Relaxed structures from a DFT study of these cases:
- an O vacancy with added N near the interface of amorphous HfO2 on amorphous In3GaZn2O8
- an O vacancy near the interface of amorphous HfO2 on amorphous In3GaZn2O8

They can include metastable forms and reference structures, such as a clean host or a free molecule. Learned potentials proposed many of the starting structures, and made any amorphous part.

A periodic cell (Ga10Hf40In30NO159Zn20, charge +3, net moment 2 μB), relaxed in HSE06:
260
Lattice="11 0 0 0 11 0 0 0 26.6804" pbc="T T T"
O 5.198 3.366 0.045
In 1.707 9.256 0.261
O 4.293 5.85 0.359
O 5.013 0.013 0.536
Ga 0.806 4.096 0.719
O 3.461 8.316 0.757
In 9.615 1.845 0.916
O 10.481 5.402 0.923
Zn 4.912 1.819 1.137
O 0.434 7.752 1.1
O 6.996 5.404 1.421
Zn 6.904 7.472 1.448
O 7.388 9.665 1.473
O 8.875 7.38 1.66
In 9.584 9.42 1.781
O 0.528 2.631 1.87
O 0.66 10.182 1.905
In 1.784 0.945 1.964
Zn 5.713 4.121 2.029
O 1.903 5.012 2.035
In 4.817 9.527 1.979
Zn 7.17 0.485 2.137
In 3.628 6.557 2.145
In 8.831 5.278 2.328
O 9.204 0.423 2.433
Ga 0.705 6.438 2.38
O 3.451 2.126 2.502
O 6.351 2.291 2.473
O 9.09 3.232 2.763
O 5.356 7.643 2.797
O 3.059 10.403 2.941
Zn 2.992 3.826 3.302
O 2.067 7.311 3.322
O 4.594 5.006 3.397
O 5.727 10.75 3.536
O 10.521 5.844 3.663
In 1.513 9.224 3.705
Zn 4.137 0.827 3.833
Zn 7.616 2.48 3.901
In 10.923 3.506 3.883
O 10.253 9.113 3.915
O 0.587 1.355 4.118
O 7.954 5.614 4.304
In 9.916 0.165 4.443
In 5.805 6.499 4.601
In 9.248 7.379 4.625
O 7.286 8.05 4.842
O 7.988 0.708 4.88
O 1.849 3.732 4.925
In 6.675 9.91 5.187
O 3.333 1.175 5.574
O 7.135 3.13 5.697
O 9.906 3.647 5.7
O 3.867 6.831 5.721
O 1.847 9.213 5.761
Ga 8.189 4.638 5.886
In 1.392 1.634 5.981
In 2.649 5.207 6.221
O 4.758 9.614 6.225
O 6.348 5.535 6.402
O 10.698 0.171 6.462
O 9.902 7.857 6.535
Ga 3.33 8.4 6.519
Ga 4.417 0.342 6.717
Zn 0.247 9.229 6.847
In 7.716 1.413 6.867
Zn 5.585 3.645 6.871
O 7.451 10.345 7.088
O 5.625 1.566 7.257
O 3.887 4.232 7.517
O 1.063 5.46 7.472
O 8.818 5.214 7.564
In 10.636 3.958 7.697
O 0.975 2.194 7.941
Ga 9.169 6.986 7.931
Zn 6.15 6.377 8.035
O 9.075 2.28 8.145
O 2.843 8.058 8.291
N 3.788 10.832 8.517
In 10.389 0.585 8.562
O 7.57 7.581 8.701
O 0.47 9.736 8.763
O 6.284 3.733 8.926
Zn 1.492 6.657 8.944
In 7.245 9.727 9.005
O 4.763 10.565 9.219
Zn 5.676 1.802 9.297
O 10.423 7.011 9.298
Zn 2.051 2.023 9.527
In 4.292 4.446 9.575
O 7.183 0.777 9.68
In 8.165 3.588 9.676
In 2.326 9.555 9.728
O 10.189 4.253 9.81
O 5.317 6.353 9.775
O 9.159 10.031 9.759
O 3.969 2.403 9.881
O 2.671 5.674 10.261
Ga 10.461 8.774 10.287
O 10.459 1.214 10.524
O 2.235 0.402 10.679
Ga 9.868 5.935 10.811
O 1.248 8.02 10.766
O 6.421 9.072 10.843
In 7.047 7.084 10.926
O 8.075 5.294 11.109
In 8.537 0.606 11.24
O 1.671 2.955 11.249
In 3.853 7.14 11.169
O 9.137 7.691 11.345
O 3.648 9.145 11.422
O 8.471 2.72 11.622
In 10.614 3.025 11.645
Ga 5.223 10.061 11.807
Zn 0.762 0.39 11.935
In 3.602 1.899 11.931
O 4.088 4.079 12.05
In 2.064 4.79 12.145
O 10.816 9.682 12.144
O 5.416 0.852 12.231
O 10.902 5.229 12.186
O 5.498 6.743 12.507
Zn 8.057 4.176 12.884
In 1.288 8.283 12.864
O 7.948 10.62 12.933
O 2.674 6.623 13.106
In 9.137 8.814 13.146
O 10.781 1.535 13.188
Ga 5.022 5.083 13.25
O 2.588 0.956 13.503
O 5.22 9.796 13.702
O 6.41 4.051 13.77
O 1.26 3.918 13.948
O 10.677 7.445 13.879
O 7.757 7.705 14.1
Zn 5.902 7.961 14.07
Hf 6.388 0.412 14.28
O 9.221 4.502 14.393
Hf 10.961 5.532 14.405
Zn 3.353 10.374 14.388
Hf 1.224 2.022 14.713
O 2.266 8.741 14.655
Zn 9.851 0.731 14.815
O 4.35 5.308 14.967
O 5.202 1.904 15.083
O 8.113 0.408 15.372
Hf 3.148 6.991 15.385
O 0.554 10.938 15.384
Zn 8.302 6.722 15.614
O 10.509 2.435 15.707
O 4.905 7.965 15.708
Hf 5.841 3.885 15.77
O 1.49 5.902 15.812
O 2.494 2.384 16.233
O 9.997 5.914 16.247
O 5.888 10.76 16.19
O 7.493 2.764 16.348
O 3.138 10.713 16.31
O 6.967 5.428 16.385
Hf 9.252 3.835 16.465
Hf 1.384 9.719 16.731
Hf 4.358 1.215 16.878
O 7.646 7.934 17.076
Hf 5.821 8.932 17.249
Hf 7.798 0.9 17.335
O 4.71 3.378 17.336
O 2.486 7.828 17.252
O 10.803 8.277 17.384
O 0.14 4.122 17.612
Hf 0.652 6.401 17.662
O 9.488 10.684 17.666
Hf 2.01 3.315 17.925
O 9.245 2.086 18.229
O 8.63 4.646 18.223
O 5.963 1.269 18.336
Hf 7.083 6.016 18.367
Hf 9.053 8.806 18.36
O 5.319 7.39 18.454
O 4.508 9.904 18.544
O 7.235 10.027 18.531
O 1.301 10.669 18.491
O 3.375 1.899 18.688
O 2.191 5.182 18.71
O 0.903 2.131 19.127
Hf 10.492 0.57 19.244
O 5.981 4.812 19.348
Hf 3.647 8.155 19.449
Hf 5.249 3 19.471
Hf 10.054 3.686 19.453
O 10.694 5.889 19.51
O 8.353 7.187 19.503
O 1.53 7.73 19.757
O 10.027 9.496 20.004
Hf 2.511 0.688 20.112
Hf 5.905 10.711 20.055
O 6.832 2.444 20.525
Hf 1.539 5.788 20.649
O 4.523 1.043 20.742
O 9.838 1.948 20.697
O 8.722 4.511 20.746
O 3.634 6.559 20.685
O 2.727 9.726 20.765
O 5.076 9.036 20.924
O 0.646 0.196 21.009
O 0.496 3.996 21.029
O 4.314 3.692 21.182
Hf 9.304 6.355 21.154
Hf 0.719 9.082 21.203
O 7.338 10.658 21.39
O 2.31 1.934 21.733
O 0.116 6.985 21.886
Hf 7.478 3.506 22.006
Hf 0.325 2.152 22.08
O 8.039 7.621 22.099
Hf 4.388 5.49 22.265
O 6.404 5.225 22.401
O 2.253 5.626 22.55
Hf 3.903 9.145 22.619
Hf 4.157 2.157 22.681
Hf 8.227 9.532 22.659
O 1.969 8.556 22.83
O 10.239 9.412 22.802
O 4.199 0.041 23.14
O 8.84 5.385 23.093
O 6.199 2.366 23.278
O 8.9 2.624 23.267
O 4.816 7.388 23.294
O 0.614 0.686 23.731
O 4.056 4.046 23.68
O 0.432 3.259 23.808
Hf 7.236 6.613 23.792
Hf 1.347 6.865 23.825
O 7.285 8.666 24.258
O 8.622 10.912 24.259
Hf 9.721 4.206 24.525
O 3.233 1.84 24.605
Hf 7.549 1.694 24.66
Hf 10.524 10.261 24.689
O 10.915 5.923 24.909
O 3.705 9.204 24.865
O 6.125 0.211 24.958
O 5.729 5.812 25.02
O 2.809 6.303 25.052
O 0.579 8.512 25.247
Hf 4.112 0.113 25.275
Hf 1.176 1.917 25.262
O 8.023 3.504 25.476
O 8.384 6.278 25.51
Hf 3.845 4.396 25.64
Hf 4.476 7.42 25.615
Hf 7.293 9.888 26.055
O 10.84 0.593 26.194
O 10.578 3.142 26.178
O 9.297 9.153 26.235
O 2.147 3.556 26.268
Zn 6.888 4.83 26.264
Hf 10.034 7.124 26.356
O 2.36 0.314 26.53
O 6.044 8.315 26.542
O 7.925 0.966 26.642

A periodic cell (Ga10Hf40In30NO159Zn20, charge +3, net moment 2 μB), relaxed in HSE06:
260
Lattice="11 0 0 0 11 0 0 0 26.6804" pbc="T T T"
O 5.199 3.366 0.044
In 1.707 9.254 0.26
O 4.291 5.849 0.358
O 5.017 0.009 0.533
Ga 0.805 4.095 0.718
O 3.461 8.314 0.756
In 9.614 1.844 0.915
O 10.479 5.401 0.921
Zn 4.917 1.816 1.129
O 0.433 7.751 1.099
O 6.995 5.402 1.422
Zn 6.904 7.47 1.45
O 7.387 9.665 1.475
O 8.874 7.379 1.661
In 9.585 9.418 1.781
O 0.527 2.631 1.869
O 0.661 10.18 1.905
In 1.784 0.944 1.96
Zn 5.713 4.118 2.03
O 1.902 5.011 2.033
In 4.819 9.524 1.978
Zn 7.172 0.483 2.143
In 3.628 6.555 2.144
In 8.831 5.276 2.327
O 9.205 0.42 2.433
Ga 0.705 6.438 2.379
O 3.45 2.128 2.492
O 6.346 2.286 2.478
O 9.088 3.23 2.762
O 5.355 7.64 2.798
O 3.06 10.403 2.937
Zn 2.991 3.824 3.3
O 2.068 7.31 3.321
O 4.593 5.004 3.397
O 5.727 10.746 3.541
O 10.522 5.842 3.663
In 1.516 9.224 3.706
Zn 4.14 0.833 3.818
Zn 7.616 2.481 3.902
In 10.922 3.502 3.883
O 10.256 9.111 3.915
O 0.589 1.355 4.119
O 7.954 5.61 4.303
In 9.919 0.163 4.443
In 5.805 6.494 4.601
In 9.252 7.375 4.625
O 7.289 8.044 4.84
O 7.991 0.708 4.879
O 1.85 3.73 4.925
In 6.685 9.903 5.185
O 3.335 1.169 5.563
O 7.135 3.129 5.698
O 9.906 3.647 5.699
O 3.867 6.828 5.727
O 1.852 9.21 5.763
Ga 8.189 4.637 5.886
In 1.395 1.633 5.983
In 2.648 5.204 6.223
O 4.769 9.602 6.236
O 6.347 5.534 6.403
O 10.703 0.168 6.462
O 9.904 7.858 6.535
Ga 3.332 8.397 6.525
Ga 4.44 0.335 6.682
Zn 0.251 9.227 6.849
In 7.716 1.414 6.866
Zn 5.587 3.643 6.877
O 7.458 10.345 7.085
O 5.624 1.557 7.255
O 3.887 4.227 7.516
O 1.063 5.462 7.475
O 8.816 5.217 7.562
In 10.634 3.959 7.699
O 0.973 2.195 7.94
Ga 9.164 6.989 7.93
Zn 6.143 6.389 8.027
O 9.077 2.279 8.142
O 2.847 8.071 8.3
O 3.674 10.892 8.421
In 10.385 0.582 8.56
O 7.563 7.587 8.697
O 0.473 9.737 8.767
O 6.276 3.708 8.929
Zn 1.493 6.662 8.947
In 7.227 9.737 9.003
N 4.678 10.646 9.155
Zn 5.654 1.773 9.303
O 10.417 7.01 9.297
Zn 2.039 2.022 9.532
In 4.293 4.442 9.573
O 7.191 0.787 9.679
In 8.157 3.572 9.679
In 2.327 9.557 9.737
O 10.181 4.248 9.811
O 5.316 6.349 9.77
O 9.152 10.027 9.753
O 3.956 2.406 9.883
O 2.671 5.672 10.259
Ga 10.456 8.772 10.284
O 10.458 1.212 10.523
O 2.236 0.399 10.683
Ga 9.861 5.931 10.807
O 1.242 8.014 10.766
O 6.405 9.071 10.834
In 7.044 7.084 10.918
O 8.068 5.29 11.106
In 8.541 0.6 11.241
In 3.852 7.137 11.165
O 1.665 2.955 11.253
O 9.129 7.689 11.343
O 3.643 9.141 11.424
O 8.469 2.715 11.628
In 10.609 3.023 11.648
Ga 5.216 10.067 11.8
Zn 0.761 0.387 11.934
In 3.595 1.899 11.932
O 4.083 4.079 12.053
In 2.059 4.791 12.143
O 10.81 9.68 12.141
O 5.413 0.855 12.227
O 10.897 5.229 12.185
O 5.496 6.743 12.504
Zn 8.052 4.177 12.883
In 1.283 8.28 12.863
O 7.942 10.614 12.931
O 2.672 6.622 13.106
In 9.133 8.81 13.145
O 10.779 1.53 13.188
Ga 5.019 5.084 13.25
O 2.587 0.957 13.507
O 5.215 9.797 13.696
O 6.407 4.052 13.77
O 1.254 3.917 13.947
O 10.673 7.445 13.879
O 7.752 7.706 14.102
Zn 5.898 7.964 14.065
Hf 6.385 0.411 14.278
O 9.216 4.501 14.393
Hf 10.957 5.53 14.404
Zn 3.35 10.372 14.387
Hf 1.221 2.022 14.713
O 2.262 8.74 14.654
Zn 9.849 0.729 14.815
O 4.348 5.308 14.967
O 5.2 1.903 15.082
O 8.109 0.408 15.369
Hf 3.145 6.991 15.383
O 0.551 10.937 15.386
Zn 8.298 6.721 15.614
O 10.504 2.434 15.706
O 4.902 7.967 15.704
Hf 5.837 3.884 15.769
O 1.486 5.901 15.81
O 2.491 2.382 16.233
O 9.994 5.912 16.247
O 5.885 10.758 16.187
O 7.49 2.763 16.348
O 3.135 10.711 16.31
O 6.965 5.427 16.386
Hf 9.249 3.834 16.464
Hf 1.382 9.718 16.73
Hf 4.355 1.214 16.876
O 7.643 7.933 17.076
Hf 5.819 8.931 17.247
Hf 7.795 0.9 17.333
O 4.706 3.377 17.335
O 2.483 7.827 17.251
O 10.8 8.275 17.383
O 0.137 4.121 17.611
Hf 0.648 6.399 17.661
O 9.485 10.683 17.665
Hf 2.007 3.313 17.925
O 9.243 2.085 18.229
O 8.628 4.645 18.223
O 5.96 1.267 18.334
Hf 7.08 6.015 18.367
Hf 9.05 8.805 18.36
O 5.315 7.388 18.452
O 4.506 9.902 18.543
O 7.232 10.026 18.529
O 1.298 10.668 18.491
O 3.372 1.897 18.687
O 2.188 5.181 18.709
O 0.901 2.13 19.126
Hf 10.489 0.569 19.243
O 5.978 4.811 19.347
Hf 3.644 8.153 19.447
Hf 5.247 2.998 19.469
Hf 10.051 3.685 19.452
O 10.691 5.888 19.509
O 8.35 7.187 19.503
O 1.528 7.729 19.757
O 10.025 9.495 20.004
Hf 2.509 0.686 20.111
Hf 5.903 10.71 20.054
O 6.83 2.443 20.524
Hf 1.537 5.787 20.648
O 4.521 1.042 20.741
O 9.836 1.947 20.696
O 8.72 4.51 20.746
O 3.632 6.558 20.683
O 2.725 9.725 20.764
O 5.074 9.034 20.923
O 0.644 0.195 21.008
O 0.494 3.995 21.028
O 4.312 3.69 21.181
Hf 9.302 6.354 21.154
Hf 0.717 9.081 21.202
O 7.336 10.656 21.389
O 2.308 1.933 21.733
O 0.114 6.984 21.885
Hf 7.476 3.505 22.005
Hf 0.323 2.151 22.079
O 8.037 7.621 22.099
Hf 4.386 5.489 22.264
O 6.403 5.224 22.4
O 2.252 5.624 22.549
Hf 3.902 9.143 22.618
Hf 4.156 2.156 22.68
Hf 8.224 9.532 22.66
O 1.967 8.554 22.829
O 10.236 9.412 22.802
O 4.196 0.039 23.139
O 8.838 5.385 23.093
O 6.198 2.365 23.278
O 8.898 2.623 23.265
O 4.816 7.386 23.292
O 0.612 0.685 23.73
O 4.054 4.045 23.679
O 0.431 3.258 23.807
Hf 7.234 6.612 23.791
Hf 1.346 6.864 23.825
O 7.283 8.666 24.259
O 8.621 10.912 24.259
Hf 9.72 4.205 24.524
O 3.233 1.84 24.605
Hf 7.548 1.694 24.66
Hf 10.522 10.26 24.69
O 10.914 5.922 24.908
O 3.704 9.202 24.864
O 6.124 0.211 24.956
O 5.729 5.811 25.019
O 2.809 6.301 25.05
O 0.577 8.511 25.247
Hf 4.111 0.111 25.273
Hf 1.175 1.917 25.262
O 8.023 3.503 25.475
O 8.382 6.278 25.51
Hf 3.844 4.394 25.639
Hf 4.476 7.418 25.614
Hf 7.29 9.888 26.056
O 10.84 0.592 26.195
O 10.577 3.141 26.177
O 9.294 9.153 26.235
O 2.146 3.555 26.267
Zn 6.889 4.831 26.264
Hf 10.033 7.123 26.355
O 2.36 0.312 26.529
O 6.043 8.313 26.544
O 7.922 0.966 26.642

A periodic cell (Ga10Hf40In30NO159Zn20, charge +2, net moment 1 μB), relaxed in HSE06:
260
Lattice="11 0 0 0 11 0 0 0 26.6804" pbc="T T T"
O 5.175 3.342 0.063
In 1.711 9.256 0.259
O 4.29 5.847 0.351
O 5.021 10.994 0.532
Ga 0.807 4.086 0.72
O 3.466 8.313 0.749
In 9.609 1.839 0.92
O 10.485 5.397 0.916
O 0.441 7.744 1.084
Zn 4.919 1.789 1.18
O 7.004 5.4 1.413
Zn 6.905 7.471 1.445
O 7.395 9.666 1.471
O 8.879 7.377 1.625
In 9.587 9.417 1.779
O 0.538 2.615 1.863
O 0.664 10.174 1.898
In 1.793 0.935 1.996
Zn 5.727 4.104 2.015
O 1.903 4.993 2.039
In 4.808 9.525 1.993
In 3.633 6.543 2.144
Zn 7.175 0.454 2.212
In 8.837 5.28 2.329
O 9.211 0.417 2.439
Ga 0.705 6.429 2.369
O 6.393 2.283 2.454
O 3.473 2.083 2.563
O 9.106 3.231 2.749
O 5.359 7.635 2.784
O 3.055 10.382 2.959
Zn 3.013 3.808 3.312
O 2.068 7.305 3.297
O 4.606 4.991 3.372
O 5.72 10.737 3.548
O 10.517 5.857 3.657
In 1.5 9.206 3.709
Zn 4.109 0.766 3.942
Zn 7.633 2.487 3.903
In 10.937 3.486 3.885
O 10.246 9.104 3.9
O 0.604 1.333 4.121
O 7.944 5.621 4.286
In 9.918 0.154 4.458
In 5.801 6.499 4.601
In 9.244 7.38 4.643
O 7.283 8.059 4.832
O 7.985 0.697 4.876
O 1.86 3.71 4.922
In 6.649 9.907 5.233
O 3.337 1.081 5.686
O 7.128 3.133 5.682
O 9.892 3.642 5.67
O 3.85 6.799 5.661
O 1.844 9.18 5.749
Ga 8.175 4.646 5.873
In 1.405 1.607 6.002
In 2.639 5.194 6.232
O 4.757 9.573 6.218
O 6.341 5.528 6.393
O 10.708 0.158 6.458
O 9.9 7.888 6.538
Ga 3.335 8.36 6.5
Ga 4.38 0.26 6.918
In 7.704 1.422 6.862
Zn 5.581 3.615 6.886
Zn 0.274 9.223 6.868
O 7.469 10.354 7.117
O 5.632 1.548 7.258
O 3.888 4.23 7.514
O 8.831 5.258 7.509
O 1.045 5.422 7.47
In 10.598 3.948 7.694
Ga 9.153 7.017 7.93
O 0.968 2.181 7.952
Zn 6.183 6.353 8.04
O 9.105 2.297 8.088
O 2.795 7.983 8.235
In 10.366 0.583 8.558
O 7.556 7.611 8.704
N 3.905 10.654 8.659
O 0.474 9.754 8.774
O 6.282 3.745 8.918
Zn 1.476 6.645 8.929
In 7.191 9.807 9.049
Zn 5.639 1.736 9.298
O 10.417 7.002 9.29
O 4.984 10.677 9.434
Zn 2.036 2.011 9.542
In 4.299 4.446 9.569
O 7.334 0.978 9.686
In 8.124 3.429 9.728
In 2.374 9.591 9.683
O 10.125 4.226 9.809
O 5.311 6.367 9.766
O 9.147 10.032 9.763
O 3.95 2.419 9.88
O 2.665 5.67 10.259
Ga 10.469 8.771 10.273
O 10.464 1.233 10.517
O 2.243 0.429 10.748
O 1.258 8.048 10.746
Ga 9.832 5.907 10.788
In 7.045 7.087 10.907
O 6.502 9.099 10.922
O 8.04 5.276 11.113
In 3.84 7.141 11.147
In 8.588 0.591 11.286
O 1.658 2.979 11.252
O 9.142 7.673 11.335
O 3.623 9.128 11.439
O 8.497 2.71 11.712
In 10.616 3.039 11.658
Ga 5.173 10.118 11.679
Zn 0.748 0.386 11.928
In 3.586 1.904 11.929
O 4.078 4.086 12.064
In 2.058 4.803 12.143
O 10.793 9.686 12.136
O 5.426 0.883 12.222
O 10.888 5.239 12.179
O 5.48 6.748 12.496
In 1.294 8.303 12.838
Zn 8.049 4.217 12.888
O 7.983 10.632 12.976
O 2.655 6.628 13.123
In 9.13 8.793 13.13
O 10.787 1.524 13.191
Ga 5.015 5.097 13.251
O 2.614 0.991 13.548
O 5.203 9.827 13.647
O 6.407 4.075 13.784
O 10.686 7.463 13.877
O 1.241 3.927 13.95
Zn 5.884 8.011 14.012
O 7.738 7.715 14.1
Hf 6.375 0.413 14.245
O 9.209 4.54 14.405
Hf 10.96 5.552 14.399
Zn 3.368 10.375 14.373
Hf 1.216 2.028 14.71
O 2.254 8.758 14.652
Zn 9.831 0.735 14.802
O 4.34 5.316 14.972
O 5.212 1.919 15.088
O 8.092 0.436 15.38
Hf 3.145 7.002 15.367
O 0.536 10.95 15.394
Zn 8.29 6.723 15.602
O 10.488 2.444 15.7
O 4.903 7.982 15.679
Hf 5.833 3.895 15.77
O 1.488 5.913 15.813
O 2.485 2.39 16.235
O 5.867 10.757 16.17
O 9.999 5.933 16.253
O 3.131 10.72 16.306
O 7.489 2.79 16.368
O 6.96 5.441 16.39
Hf 9.253 3.852 16.458
Hf 1.383 9.73 16.716
Hf 4.353 1.222 16.862
O 7.644 7.94 17.072
Hf 5.817 8.936 17.225
Hf 7.794 0.917 17.329
O 4.692 3.391 17.338
O 2.489 7.835 17.252
O 10.802 8.287 17.384
O 0.143 4.128 17.609
Hf 0.652 6.412 17.657
O 9.483 10.692 17.665
Hf 2.015 3.322 17.924
O 9.247 2.091 18.235
O 8.633 4.656 18.224
O 5.954 1.273 18.325
Hf 7.082 6.023 18.364
O 5.313 7.391 18.438
Hf 9.049 8.814 18.352
O 4.507 9.9 18.536
O 7.229 10.033 18.518
O 1.299 10.675 18.488
O 3.373 1.9 18.686
O 2.192 5.19 18.711
O 0.904 2.137 19.125
Hf 10.492 0.575 19.238
O 5.98 4.816 19.345
Hf 10.056 3.689 19.447
Hf 3.643 8.153 19.43
Hf 5.247 3.003 19.463
O 10.694 5.892 19.509
O 8.353 7.195 19.5
O 1.526 7.732 19.752
O 10.024 9.5 20.001
Hf 5.901 10.708 20.041
Hf 2.51 0.688 20.104
O 6.832 2.45 20.516
Hf 1.538 5.792 20.644
O 4.524 1.043 20.737
O 9.841 1.951 20.697
O 8.725 4.512 20.744
O 3.634 6.566 20.683
O 2.728 9.727 20.756
O 5.077 9.035 20.916
O 0.647 0.198 21.006
O 0.497 3.999 21.028
Hf 9.305 6.357 21.148
O 4.312 3.693 21.177
Hf 0.72 9.085 21.195
O 7.336 10.656 21.377
O 2.312 1.935 21.729
O 0.115 6.987 21.883
Hf 7.478 3.508 22
Hf 0.327 2.155 22.077
O 8.037 7.622 22.092
Hf 4.385 5.489 22.262
O 6.402 5.226 22.394
O 2.253 5.626 22.547
Hf 3.908 9.144 22.61
Hf 8.229 9.534 22.648
Hf 4.158 2.154 22.677
O 1.973 8.555 22.821
O 10.242 9.411 22.794
O 4.198 0.038 23.136
O 8.837 5.387 23.089
O 6.2 2.365 23.269
O 8.901 2.628 23.26
O 4.827 7.388 23.288
O 0.617 0.687 23.728
O 4.057 4.043 23.678
O 0.431 3.258 23.807
Hf 7.231 6.618 23.784
Hf 1.348 6.868 23.823
O 7.289 8.673 24.249
O 8.627 10.917 24.239
Hf 9.722 4.207 24.521
O 3.234 1.837 24.601
Hf 7.553 1.692 24.654
Hf 10.523 10.261 24.684
O 10.914 5.924 24.901
O 3.709 9.204 24.86
O 6.125 0.214 24.952
O 5.728 5.805 25.015
O 2.812 6.305 25.042
O 0.583 8.515 25.238
Hf 4.113 0.112 25.277
Hf 1.176 1.913 25.266
O 8.018 3.506 25.465
O 8.383 6.277 25.5
Hf 3.852 4.386 25.642
Hf 4.477 7.419 25.616
Hf 7.292 9.896 26.058
O 10.844 0.586 26.189
O 10.573 3.136 26.176
O 9.296 9.156 26.223
O 2.142 3.56 26.257
Zn 6.904 4.846 26.256
Hf 10.031 7.127 26.351
O 2.367 0.318 26.536
O 6.056 8.306 26.529
O 7.942 0.96 26.617
